Relaxed point defects in BaBiSn2 (R-3m)

Each is one defect in a periodic cell, named by the atoms that it adds and removes. Nearby atoms may have rearranged, and its site needn't be the most stable one. Unless it was free, the lattice is the bulk crystal's, which may come from another functional.

One Bi vacancy (Ba12Bi11Sn24), relaxed in r2SCAN+rVV10:
47
Lattice="-7.3225 -4.2276 8.375 0 8.4553 8.375 -7.3225 4.2276 -8.375" pbc="T T T"
Sn -5.132 2.967 -5.657
Sn -7.32 6.719 -5.603
Sn -9.473 2.974 -5.544
Ba -7.304 4.247 -2.972
Ba -14.628 0 0
Ba -7.34 0 0
Bi -3.661 0 0
Bi -5.493 3.12 -0.001
Bi -1.829 3.12 -0.001
Bi -9.168 3.225 -0.015
Bi -7.322 6.341 0
Ba -3.661 6.28 -0.018
Bi -5.477 9.458 0.015
Sn -9.513 -1.261 2.718
Sn -3.661 8.818 2.744
Sn -5.172 -1.254 2.831
Sn -7.325 2.491 2.772
Sn -13.116 5.082 2.788
Sn -8.852 5.082 2.788
Sn -5.84 5.089 2.771
Sn -1.483 5.089 2.771
Sn -10.984 8.849 2.816
Ba -10.984 2.095 2.928
Ba -3.661 2.114 3.001
Ba -7.341 8.436 2.972
Ba -7.341 0.019 5.403
Ba -3.661 6.341 5.374
Ba -10.984 6.36 5.447
Sn -5.172 9.709 5.544
Sn -10.984 -0.393 5.559
Sn -3.661 -0.362 5.631
Sn -13.116 3.373 5.587
Sn -8.852 3.373 5.587
Sn -5.84 3.367 5.604
Sn -1.483 3.367 5.604
Sn -7.325 5.964 5.603
Sn -9.513 9.716 5.657
Bi -5.477 -1.003 8.36
Bi -7.322 2.114 8.375
Ba -3.661 2.175 8.393
Bi -9.168 5.23 8.39
Bi -5.493 5.336 8.376
Bi -1.829 5.336 8.376
Ba -7.304 4.209 11.347
Sn -9.473 5.481 13.919
Sn -7.32 1.736 13.978
Sn -5.132 5.488 14.032
